Relaxed structures: Pnma SnSe(100) on F-43m GaAs(111)A

6 cells of SnSe(100) on 8 of GaAs(111)A, with [010] along [10-1]; the film is strained by +0.1% and −2.9% in the plane and +0.7% along its normal. The learned potential PET-MAD placed the film on the substrate, for up to three pairs of terminations. DFT then relaxed up to 6 Å on each side of the interface, with the rest of the substrate held and the rest of the film rigid, and the same atoms of each slab alone.

The interface (56 As, 56 Ga, 48 Se and 48 Sn atoms), relaxed in r2SCAN+rVV10:
208
Lattice="7.9899 0 0 0 13.8389 0 0 0 57.6" pbc="T T F"
Ga 7.988 0.003 6.585
Ga 3.993 6.923 6.585
As 3.997 2.301 7.45
As 0.002 9.221 7.45
As 7.989 2.205 7.875
As 2.09 5.814 7.87
As 5.909 5.815 7.864
As 3.994 9.125 7.875
As 1.914 12.734 7.864
As 6.084 12.733 7.87
Ga 3.997 0.145 8.532
Ga 2.13 3.381 8.527
Ga 5.86 3.386 8.531
Ga 0.002 7.064 8.532
Ga 1.865 10.306 8.531
Ga 6.125 10.3 8.527
Ga 0.009 -0.001 9.093
Ga 4.004 6.918 9.093
As 1.994 3.462 11.057
As 5.996 3.461 11.06
As 0.001 6.913 11.059
As 2.001 10.381 11.06
As 5.989 10.381 11.057
As 3.996 13.832 11.059
As -0.001 -0.001 11.395
As 3.994 6.918 11.395
Ga 1.998 1.153 11.949
Ga 5.992 1.153 11.949
Ga 0 4.613 11.949
Ga 3.995 4.613 11.949
Ga 1.998 8.073 11.949
Ga 5.992 8.073 11.949
Ga 0 11.532 11.949
Ga 3.995 11.532 11.949
As 1.998 1.153 14.395
As 5.992 1.153 14.395
As 0 4.613 14.395
As 3.995 4.613 14.395
As 1.998 8.073 14.395
As 5.992 8.073 14.395
As 0 11.532 14.395
As 3.995 11.532 14.395
Ga 0 2.307 15.21
Ga 3.995 2.307 15.21
Ga 1.998 5.766 15.21
Ga 5.992 5.766 15.21
Ga 0 9.226 15.21
Ga 3.995 9.226 15.21
Ga 1.998 12.686 15.21
Ga 5.992 12.686 15.21
As 0 2.307 17.657
As 3.995 2.307 17.657
As 1.998 5.766 17.657
As 5.992 5.766 17.657
As 0 9.226 17.657
As 3.995 9.226 17.657
As 1.998 12.686 17.657
As 5.992 12.686 17.657
Ga 0 0 18.472
Ga 3.995 0 18.472
Ga 1.998 3.46 18.472
Ga 5.992 3.46 18.472
Ga 0 6.919 18.472
Ga 3.995 6.919 18.472
Ga 1.998 10.379 18.472
Ga 5.992 10.379 18.472
As 0 0 20.919
As 3.995 0 20.919
As 1.998 3.46 20.919
As 5.992 3.46 20.919
As 0 6.919 20.919
As 3.995 6.919 20.919
As 1.998 10.379 20.919
As 5.992 10.379 20.919
Ga 1.998 1.153 21.734
Ga 5.992 1.153 21.734
Ga 0 4.613 21.734
Ga 3.995 4.613 21.734
Ga 1.998 8.073 21.734
Ga 5.992 8.073 21.734
Ga 0 11.532 21.734
Ga 3.995 11.532 21.734
As 1.98 1.145 24.196
As 6.007 1.145 24.196
As 3.993 4.614 24.152
As 7.989 4.602 24.181
As 1.994 8.077 24.16
As 5.993 8.077 24.16
As 3.994 11.544 24.21
As 7.989 11.554 24.187
Ga 5.985 5.771 24.95
Ga 7.988 9.239 24.948
Ga 3.993 2.31 24.957
Ga 2.002 5.771 24.95
Ga 3.993 9.213 24.974
Ga 7.988 2.315 25.081
Ga 1.989 12.682 25.091
Ga 5.998 12.682 25.091
As 3.992 2.311 27.428
As 2.122 5.818 27.383
As 5.861 5.818 27.383
As 7.988 9.191 27.418
As 7.987 2.054 27.535
As 3.992 9.064 27.456
As 1.732 12.83 27.588
As 6.252 12.83 27.588
Ga 3.992 13.689 27.684
Ga 2.064 10.453 27.83
Ga 5.921 10.452 27.83
Ga 1.873 3.507 28.026
Ga 6.111 3.507 28.027
Ga 7.986 6.766 27.96
Sn 3.992 6.871 29.186
Se 1.981 3.853 30.618
Se 5.999 3.855 30.618
Sn 7.985 7.322 30.598
Sn 3.99 1.914 30.686
Sn 7.984 1.853 30.682
Sn 7.985 11.402 30.683
Se 2.03 8.981 30.794
Se 5.951 8.983 30.792
Sn 3.989 11.536 30.763
Se 1.985 13.352 31.143
Se 5.994 13.35 31.142
Se 3.989 6.404 32.997
Se 7.984 6.437 33.075
Se 3.99 1.909 33.427
Se 3.989 11.027 33.414
Se 7.984 11.027 33.396
Se 7.984 1.861 33.465
Sn 2.088 4.626 33.454
Sn 5.89 4.625 33.455
Sn 2.005 9.144 33.568
Sn 5.974 9.145 33.567
Sn 1.982 0.013 33.822
Sn 5.998 0.012 33.821
Sn 3.992 3.463 36.356
Sn 7.987 3.463 36.356
Sn 3.992 8.076 36.356
Sn 7.987 8.076 36.356
Sn 3.992 12.689 36.356
Sn 7.987 12.689 36.356
Se 1.991 1.628 36.709
Se 5.986 1.628 36.709
Se 1.991 6.241 36.709
Se 5.986 6.241 36.709
Se 1.991 10.854 36.709
Se 5.986 10.854 36.709
Se 3.986 3.936 39.097
Se 7.981 3.936 39.097
Se 3.986 8.549 39.097
Se 7.981 8.549 39.097
Se 3.986 13.162 39.097
Se 7.981 13.162 39.097
Sn 1.988 1.161 39.449
Sn 5.983 1.161 39.449
Sn 1.988 5.774 39.449
Sn 5.983 5.774 39.449
Sn 1.988 10.387 39.449
Sn 5.983 10.387 39.449
Sn 3.981 2.277 42.139
Sn 7.976 2.277 42.139
Sn 3.981 6.89 42.139
Sn 7.976 6.89 42.139
Sn 3.981 11.503 42.139
Sn 7.976 11.503 42.139
Se 1.987 4.111 42.497
Se 5.982 4.111 42.497
Se 1.987 8.723 42.497
Se 5.982 8.723 42.497
Se 1.987 13.336 42.497
Se 5.982 13.336 42.497
Se 3.987 1.803 44.879
Se 7.982 1.803 44.879
Se 3.987 6.416 44.879
Se 7.982 6.416 44.879
Se 3.987 11.029 44.879
Se 7.982 11.029 44.879
Sn 1.99 4.58 45.236
Sn 5.985 4.58 45.236
Sn 1.99 9.193 45.236
Sn 5.985 9.193 45.236
Sn 1.99 13.806 45.236
Sn 5.985 13.806 45.236
Sn 3.985 3.505 47.976
Sn 7.98 3.505 47.976
Sn 3.985 8.118 47.976
Sn 7.98 8.118 47.976
Sn 3.985 12.731 47.976
Sn 7.98 12.731 47.976
Se 1.989 1.644 48.289
Se 5.984 1.644 48.289
Se 1.989 6.257 48.289
Se 5.984 6.257 48.289
Se 1.989 10.87 48.289
Se 5.984 10.87 48.289
Se 3.988 3.956 50.682
Se 7.983 3.956 50.682
Se 3.988 8.569 50.682
Se 7.983 8.569 50.682
Se 3.988 13.182 50.682
Se 7.983 13.182 50.682
Sn 1.989 1.208 51.006
Sn 5.984 1.208 51.006
Sn 1.989 5.821 51.006
Sn 5.984 5.821 51.006
Sn 1.989 10.434 51.006
Sn 5.984 10.434 51.006

The strained slab of Pnma SnSe(100) alone (48 Se and 48 Sn atoms), relaxed in r2SCAN+rVV10:
96
Lattice="7.9899 0 0 0 13.8389 0 0 0 33.6" pbc="T T F"
Sn 3.988 2.197 6.61
Sn 7.983 2.197 6.611
Sn 3.987 6.81 6.612
Sn 7.982 6.81 6.611
Sn 3.987 11.424 6.613
Sn 7.982 11.425 6.612
Se 1.99 4.072 6.924
Se 5.986 4.073 6.925
Se 1.99 8.686 6.925
Se 5.985 8.686 6.925
Se 1.99 13.3 6.924
Se 5.985 13.3 6.925
Se 3.988 1.77 9.303
Se 7.982 1.77 9.304
Se 3.987 6.383 9.305
Se 7.982 6.383 9.304
Se 3.988 10.994 9.305
Se 7.983 10.995 9.305
Sn 1.99 4.509 9.634
Sn 5.985 4.509 9.635
Sn 1.99 9.121 9.635
Sn 5.985 9.121 9.635
Sn 1.991 13.734 9.635
Sn 5.985 13.734 9.635
Sn 3.992 3.444 12.362
Sn 7.987 3.444 12.362
Sn 3.992 8.057 12.362
Sn 7.987 8.057 12.362
Sn 3.992 12.67 12.362
Sn 7.987 12.67 12.362
Se 1.991 1.609 12.715
Se 5.986 1.609 12.715
Se 1.991 6.222 12.715
Se 5.986 6.222 12.715
Se 1.991 10.835 12.715
Se 5.986 10.835 12.715
Se 3.986 3.917 15.104
Se 7.981 3.917 15.104
Se 3.986 8.53 15.104
Se 7.981 8.53 15.104
Se 3.986 13.143 15.104
Se 7.981 13.143 15.104
Sn 1.989 1.142 15.456
Sn 5.983 1.142 15.456
Sn 1.989 5.755 15.456
Sn 5.983 5.755 15.456
Sn 1.989 10.368 15.456
Sn 5.983 10.368 15.456
Sn 3.982 2.258 18.145
Sn 7.976 2.258 18.145
Sn 3.982 6.871 18.145
Sn 7.976 6.871 18.145
Sn 3.982 11.484 18.145
Sn 7.976 11.484 18.145
Se 1.987 4.092 18.503
Se 5.982 4.092 18.503
Se 1.987 8.705 18.503
Se 5.982 8.705 18.503
Se 1.987 13.318 18.503
Se 5.982 13.318 18.503
Se 3.988 1.784 20.885
Se 7.983 1.784 20.885
Se 3.988 6.397 20.885
Se 7.983 6.397 20.885
Se 3.988 11.01 20.885
Se 7.983 11.01 20.885
Sn 1.99 4.561 21.243
Sn 5.985 4.561 21.243
Sn 1.99 9.174 21.243
Sn 5.985 9.174 21.243
Sn 1.99 13.787 21.243
Sn 5.985 13.787 21.243
Sn 3.985 3.486 23.983
Sn 7.98 3.486 23.983
Sn 3.985 8.099 23.983
Sn 7.98 8.099 23.983
Sn 3.985 12.712 23.983
Sn 7.98 12.712 23.983
Se 1.989 1.626 24.296
Se 5.984 1.626 24.296
Se 1.989 6.239 24.296
Se 5.984 6.239 24.296
Se 1.989 10.851 24.296
Se 5.984 10.851 24.296
Se 3.988 3.937 26.689
Se 7.983 3.937 26.689
Se 3.988 8.55 26.689
Se 7.983 8.55 26.689
Se 3.988 13.163 26.689
Se 7.983 13.163 26.689
Sn 1.989 1.189 27.013
Sn 5.984 1.189 27.013
Sn 1.989 5.802 27.013
Sn 5.984 5.802 27.013
Sn 1.989 10.415 27.013
Sn 5.984 10.415 27.013

The interface (56 As, 56 Ga, 48 Se and 48 Sn atoms), relaxed in r2SCAN+rVV10:
208
Lattice="7.9899 0 0 0 13.8389 0 0 0 57.6" pbc="T T F"
As 4.051 2.331 6.635
As 7.944 2.33 6.637
As 5.997 5.704 6.632
As 3.949 9.249 6.637
As 0.056 9.25 6.635
As 2.002 12.624 6.632
Ga 0.418 0.232 7.733
Ga 3.59 0.231 7.731
Ga 2.004 2.982 7.731
Ga 5.997 3.459 7.712
Ga 4.413 7.151 7.733
Ga 7.585 7.151 7.731
Ga 5.999 9.901 7.731
Ga 2.002 10.379 7.712
As 2 3.481 10.14
As 0.018 6.909 10.143
As 3.98 6.908 10.143
As 5.995 10.4 10.14
As 4.013 13.829 10.143
As 7.974 13.827 10.143
As 5.994 3.458 10.166
As 1.999 10.378 10.166
Ga 1.998 1.155 10.968
Ga 5.993 1.17 10.964
Ga 4.011 4.605 10.965
Ga 7.975 4.605 10.964
Ga 1.998 8.089 10.964
Ga 5.993 8.075 10.968
Ga 0.016 11.524 10.965
Ga 3.98 11.525 10.964
As 1.998 1.153 13.422
As 5.992 1.153 13.422
As 0 4.613 13.422
As 3.995 4.613 13.422
As 1.998 8.073 13.422
As 5.992 8.073 13.422
As 0 11.532 13.422
As 3.995 11.532 13.422
Ga 0 2.307 14.237
Ga 3.995 2.307 14.237
Ga 1.998 5.766 14.237
Ga 5.992 5.766 14.237
Ga 0 9.226 14.237
Ga 3.995 9.226 14.237
Ga 1.998 12.686 14.237
Ga 5.992 12.686 14.237
As 0 2.307 16.684
As 3.995 2.307 16.684
As 1.998 5.766 16.684
As 5.992 5.766 16.684
As 0 9.226 16.684
As 3.995 9.226 16.684
As 1.998 12.686 16.684
As 5.992 12.686 16.684
Ga 0 0 17.499
Ga 3.995 0 17.499
Ga 1.998 3.46 17.499
Ga 5.992 3.46 17.499
Ga 0 6.919 17.499
Ga 3.995 6.919 17.499
Ga 1.998 10.379 17.499
Ga 5.992 10.379 17.499
As 0 0 19.945
As 3.995 0 19.945
As 1.998 3.46 19.945
As 5.992 3.46 19.945
As 0 6.919 19.945
As 3.995 6.919 19.945
As 1.998 10.379 19.945
As 5.992 10.379 19.945
Ga 1.998 1.153 20.761
Ga 5.992 1.153 20.761
Ga 0 4.613 20.761
Ga 3.995 4.613 20.761
Ga 1.998 8.073 20.761
Ga 5.992 8.073 20.761
Ga 0 11.532 20.761
Ga 3.995 11.532 20.761
As 1.998 1.153 23.207
As 5.992 1.153 23.207
As 0 4.613 23.207
As 3.995 4.613 23.207
As 1.998 8.073 23.207
As 5.992 8.073 23.207
As 0 11.532 23.207
As 3.995 11.532 23.207
Ga 3.99 2.309 23.947
Ga 0.007 2.319 23.975
Ga 1.999 5.755 23.989
Ga 0.001 9.228 24.037
Ga 5.991 12.679 24.043
Ga 5.982 5.769 24.057
Ga 3.995 9.23 24.057
Ga 2.001 12.681 24.05
As 4.005 2.297 26.359
As 0.021 2.36 26.407
As 1.984 5.708 26.44
As 0.041 9.251 26.485
As 3.985 9.318 26.508
As 2.007 12.649 26.509
As 6 12.641 26.499
As 5.882 5.772 26.564
Ga 7.952 6.907 27.112
Ga 0.007 0.032 27.168
Ga 4.008 0.023 27.222
Ga 2.056 3.404 27.312
Ga 5.972 3.421 27.25
Ga 3.861 7.038 27.298
Ga 6.045 10.33 27.445
Ga 1.988 10.373 27.569
As 0.101 0.7 29.565
Se 4.083 0.334 29.668
Sn 5.948 2.308 29.701
Sn 0.516 6.824 29.714
As 3.23 6.811 29.69
Sn 2.194 2.466 29.945
Sn 5.836 10.778 30.132
Sn 2.344 11.014 30.244
Sn 5.614 6.056 30.675
Se 0.22 4.314 30.773
Se 3.973 8.817 30.832
Se 0.126 9.191 30.884
Se 7.932 12.697 30.962
Se 4.347 3.736 31.232
Se 2.104 1.609 32.776
Se 6.174 1.558 33.06
Se 2.1 6.342 33.342
Se 6.026 6.357 33.323
Se 2.112 11.011 33.488
Se 6.04 11.014 33.478
Sn 0.157 4.518 33.585
Sn 0.158 13.711 33.629
Sn 0.089 9.251 33.769
Sn 4.141 0.096 33.883
Sn 4.053 9.235 33.947
Sn 3.994 4.61 34.035
Sn 2.076 3.215 36.379
Sn 6.071 3.215 36.379
Sn 2.076 7.828 36.379
Sn 6.071 7.828 36.379
Sn 2.076 12.441 36.379
Sn 6.071 12.441 36.379
Se 0.075 1.38 36.731
Se 4.07 1.38 36.731
Se 0.075 5.993 36.731
Se 4.07 5.993 36.731
Se 0.075 10.606 36.731
Se 4.07 10.606 36.731
Se 2.07 3.688 39.12
Se 6.064 3.688 39.12
Se 2.07 8.301 39.12
Se 6.064 8.301 39.12
Se 2.07 12.914 39.12
Se 6.064 12.914 39.12
Sn 0.072 0.913 39.472
Sn 4.067 0.913 39.472
Sn 0.072 5.526 39.472
Sn 4.067 5.526 39.472
Sn 0.072 10.139 39.472
Sn 4.067 10.139 39.472
Sn 2.065 2.029 42.161
Sn 6.06 2.029 42.161
Sn 2.065 6.642 42.161
Sn 6.06 6.642 42.161
Sn 2.065 11.255 42.161
Sn 6.06 11.255 42.161
Se 0.071 3.862 42.52
Se 4.066 3.862 42.52
Se 0.071 8.475 42.52
Se 4.066 8.475 42.52
Se 0.071 13.088 42.52
Se 4.066 13.088 42.52
Se 2.071 1.555 44.902
Se 6.066 1.555 44.902
Se 2.071 6.168 44.902
Se 6.066 6.168 44.902
Se 2.071 10.781 44.902
Se 6.066 10.781 44.902
Sn 0.074 4.331 45.259
Sn 4.069 4.331 45.259
Sn 0.074 8.944 45.259
Sn 4.069 8.944 45.259
Sn 0.074 13.557 45.259
Sn 4.069 13.557 45.259
Sn 2.069 3.257 47.999
Sn 6.064 3.257 47.999
Sn 2.069 7.87 47.999
Sn 6.064 7.87 47.999
Sn 2.069 12.482 47.999
Sn 6.064 12.482 47.999
Se 0.073 1.396 48.312
Se 4.068 1.396 48.312
Se 0.073 6.009 48.312
Se 4.068 6.009 48.312
Se 0.073 10.622 48.312
Se 4.068 10.622 48.312
Se 2.071 3.708 50.705
Se 6.067 3.708 50.705
Se 2.071 8.321 50.705
Se 6.067 8.321 50.705
Se 2.071 12.934 50.705
Se 6.067 12.934 50.705
Sn 0.073 0.96 51.029
Sn 4.068 0.96 51.029
Sn 0.073 5.573 51.029
Sn 4.068 5.573 51.029
Sn 0.073 10.185 51.029
Sn 4.068 10.185 51.029
